Relaxed structures: Pm-3m ScF3(110) on P42/mnm SnO2(110)

3 cells of ScF3(110) on 3 of SnO2(110), with [1-11] along [1-10]; the film is strained by −2.6% and −3.8% in the plane and +3.0% along its normal. The learned potential PET-MAD placed the film on the substrate, for up to three pairs of terminations. DFT then relaxed up to 6 Å on each side of the interface, with the rest of the substrate held and the rest of the film rigid, and the same atoms of each slab alone.

The interface (63 F, 72 O, 21 Sc and 36 Sn atoms), relaxed in r2SCAN+rVV10:
192
Lattice="0 6.7203 0 -9.6145 0 0 0 0 53.76" pbc="T T F"
O -6.411 0 6.694
O -3.206 0 6.694
O -0.001 0 6.694
O -8.012 2.111 7.867
O -4.807 2.111 7.867
O -1.602 2.111 7.867
O -8.013 4.6 7.865
O -4.808 4.6 7.865
O -1.603 4.6 7.865
Sn -8.012 6.716 7.86
Sn -4.808 6.716 7.86
Sn -1.603 6.716 7.86
Sn -6.411 3.356 8.13
Sn -3.206 3.356 8.13
Sn -0.001 3.356 8.13
O -9.613 6.716 9.307
O -6.408 6.716 9.307
O -3.203 6.716 9.307
O -6.41 3.359 10.123
O -3.205 3.359 10.123
O -0.001 3.359 10.123
O -8.012 1.313 11.4
O -4.807 1.313 11.4
O -1.602 1.313 11.4
Sn -8.012 3.358 11.443
Sn -4.808 3.358 11.443
Sn -1.603 3.358 11.443
O -8.012 5.403 11.402
O -4.807 5.403 11.402
O -1.603 5.403 11.402
Sn -6.41 6.718 11.354
Sn -3.205 6.718 11.354
Sn 0 6.718 11.354
O -6.41 3.36 12.7
O -3.205 3.36 12.7
O 0 3.36 12.7
O -6.41 0 13.448
O -3.205 0 13.448
O 0 0 13.448
Sn -8.012 0 14.754
Sn -4.807 0 14.754
Sn -1.602 0 14.754
O -8.012 2.054 14.754
O -4.807 2.054 14.754
O -1.602 2.054 14.754
Sn -6.41 3.36 14.754
Sn -3.205 3.36 14.754
Sn 0 3.36 14.754
O -8.012 4.666 14.754
O -4.807 4.666 14.754
O -1.602 4.666 14.754
O -6.41 0 16.06
O -3.205 0 16.06
O 0 0 16.06
O -6.41 3.36 16.808
O -3.205 3.36 16.808
O 0 3.36 16.808
Sn -6.41 0 18.114
Sn -3.205 0 18.114
Sn 0 0 18.114
O -8.012 1.306 18.114
O -4.807 1.306 18.114
O -1.602 1.306 18.114
Sn -8.012 3.36 18.114
Sn -4.807 3.36 18.114
Sn -1.602 3.36 18.114
O -8.012 5.414 18.114
O -4.807 5.414 18.114
O -1.602 5.414 18.114
O -6.41 3.36 19.42
O -3.205 3.36 19.42
O 0 3.36 19.42
O -6.41 0 20.168
O -3.205 0 20.168
O 0 0 20.168
Sn -8.027 0.004 21.438
Sn -4.791 6.716 21.446
O -4.8 2.048 21.479
O -8.021 2.054 21.462
O -1.601 2.053 21.495
Sn -9.613 3.362 21.505
Sn -6.412 3.363 21.473
Sn -3.204 3.361 21.499
O -8.023 4.673 21.463
O -4.8 4.665 21.454
O -1.598 4.664 21.474
Sn -1.601 6.717 21.473
O -6.416 6.706 22.703
O -0.003 0.001 22.782
O -3.192 6.689 22.777
O -6.427 3.386 23.495
O -9.612 3.383 23.584
O -3.198 3.394 23.565
Sn -6.406 0.024 24.682
Sn -9.612 0.059 24.833
O -7.999 1.31 24.759
O -4.758 1.291 24.788
O -4.838 5.436 24.792
Sn -3.21 6.67 24.834
O -1.661 1.299 24.91
Sn -7.981 3.381 24.916
Sn -4.851 3.357 24.871
Sn -1.607 3.369 24.902
O -1.545 5.435 24.915
O -8.029 5.47 24.964
O -6.402 3.361 26.133
O -9.602 3.2 26.231
O -3.252 3.507 26.197
F -6.248 0.274 26.671
F -0.024 0.408 26.889
F -3.201 6.278 26.896
Sc -0.049 2.196 28.034
Sc -3.354 4.461 28.006
F -1.678 3.371 28.302
F -5.236 5.193 28.323
F -7.777 1.507 28.418
Sc -6.55 6.663 28.519
F -4.145 3.119 29.347
F -0.88 0.97 29.436
F -7.862 5.62 29.439
F -9.054 3.311 29.625
F -2.683 5.59 29.582
F -5.476 0.736 29.887
F -6.489 3.448 30.83
Sc -4.885 2.287 31.023
Sc -8.209 4.43 31.036
Sc -1.747 6.716 30.974
F -3.2 1.297 31.128
F -0.193 5.55 31.189
F -5.752 1.13 32.476
F -0.945 1.13 32.476
F -8.957 3.37 32.476
F -4.15 3.37 32.476
F -7.354 5.61 32.476
F -2.547 5.61 32.476
Sc -6.553 0.01 33.944
F -8.156 1.13 33.944
Sc -0.144 2.25 33.944
F -1.746 3.37 33.944
Sc -3.348 4.49 33.944
F -4.951 5.61 33.944
F -5.752 1.13 35.413
F -0.945 1.13 35.413
F -8.957 3.37 35.413
F -4.15 3.37 35.413
F -7.354 5.61 35.413
F -2.547 5.61 35.413
Sc -1.746 0.01 36.881
F -3.348 1.13 36.881
Sc -4.951 2.25 36.881
F -6.553 3.37 36.881
Sc -8.156 4.49 36.881
F -0.144 5.61 36.881
F -5.752 1.13 38.349
F -0.945 1.13 38.349
F -8.957 3.37 38.349
F -4.15 3.37 38.349
F -7.354 5.61 38.349
F -2.547 5.61 38.349
Sc -6.553 0.01 39.818
F -8.156 1.13 39.818
Sc -0.144 2.25 39.818
F -1.746 3.37 39.818
Sc -3.348 4.49 39.818
F -4.951 5.61 39.818
F -5.752 1.13 41.286
F -0.945 1.13 41.286
F -8.957 3.37 41.286
F -4.15 3.37 41.286
F -7.354 5.61 41.286
F -2.547 5.61 41.286
Sc -1.739 0.018 42.749
Sc -4.944 2.258 42.749
Sc -8.149 4.498 42.749
F -3.376 1.089 42.753
F -6.581 3.329 42.753
F -0.171 5.569 42.753
F -5.795 1.054 44.16
F -9 3.294 44.16
F -2.59 5.534 44.16
F -0.999 1.071 44.258
F -4.204 3.311 44.258
F -7.409 5.551 44.258
Sc -6.522 0.064 45.684
Sc -0.112 2.304 45.684
Sc -3.317 4.544 45.684
F -8.398 0.796 45.917
F -1.989 3.036 45.917
F -5.194 5.276 45.917
F -5.827 1.083 47.049
F -9.032 3.323 47.049
F -2.622 5.563 47.049

The strained slab of Pm-3m ScF3(110) alone (63 F and 21 Sc atoms), relaxed in r2SCAN+rVV10:
84
Lattice="0 6.7203 0 -9.6145 0 0 0 0 33.6" pbc="T T F"
F -5.799 1.115 6.694
F -8.978 3.368 6.717
F -2.57 5.634 6.733
F -8.392 0.802 7.794
F -1.978 3.05 7.769
F -5.182 5.282 7.778
Sc -6.522 0.056 8.007
Sc -0.113 2.3 8.009
Sc -3.314 4.544 8.01
F -1.021 1.045 9.392
F -4.212 3.282 9.395
F -7.415 5.515 9.393
F -5.81 1.014 9.566
F -9.032 3.257 9.577
F -2.612 5.487 9.583
Sc -1.736 0.016 10.932
F -3.359 1.106 10.935
Sc -4.94 2.255 10.931
F -6.567 3.341 10.927
Sc -8.146 4.495 10.932
F -0.146 5.598 10.927
F -5.745 1.132 12.396
F -0.937 1.132 12.396
F -8.95 3.372 12.396
F -4.142 3.372 12.396
F -7.347 5.612 12.396
F -2.54 5.612 12.396
Sc -6.546 0.012 13.865
F -8.148 1.132 13.865
Sc -0.136 2.252 13.865
F -1.739 3.372 13.865
Sc -3.341 4.492 13.865
F -4.943 5.612 13.865
F -5.745 1.132 15.333
F -0.937 1.132 15.333
F -8.95 3.372 15.333
F -4.142 3.372 15.333
F -7.347 5.612 15.333
F -2.54 5.612 15.333
Sc -1.739 0.012 16.802
F -3.341 1.132 16.802
Sc -4.943 2.252 16.802
F -6.546 3.372 16.802
Sc -8.148 4.492 16.802
F -0.136 5.612 16.802
F -5.745 1.132 18.27
F -0.937 1.132 18.27
F -8.95 3.372 18.27
F -4.142 3.372 18.27
F -7.347 5.612 18.27
F -2.54 5.612 18.27
Sc -6.546 0.012 19.738
F -8.148 1.132 19.738
Sc -0.136 2.252 19.738
F -1.739 3.372 19.738
Sc -3.341 4.492 19.738
F -4.943 5.612 19.738
F -5.745 1.132 21.207
F -0.937 1.132 21.207
F -8.95 3.372 21.207
F -4.142 3.372 21.207
F -7.347 5.612 21.207
F -2.54 5.612 21.207
Sc -1.732 0.02 22.67
F -3.369 1.091 22.674
Sc -4.937 2.26 22.67
F -6.574 3.331 22.674
Sc -8.142 4.5 22.67
F -0.164 5.571 22.674
F -5.788 1.056 24.081
F -8.993 3.296 24.081
F -2.583 5.537 24.081
F -0.992 1.073 24.179
F -4.196 3.313 24.179
F -7.401 5.554 24.179
Sc -6.514 0.067 25.604
Sc -0.105 2.307 25.604
Sc -3.309 4.547 25.604
F -8.391 0.798 25.838
F -1.981 3.038 25.838
F -5.186 5.278 25.838
F -5.82 1.085 26.97
F -9.025 3.325 26.97
F -2.615 5.566 26.97
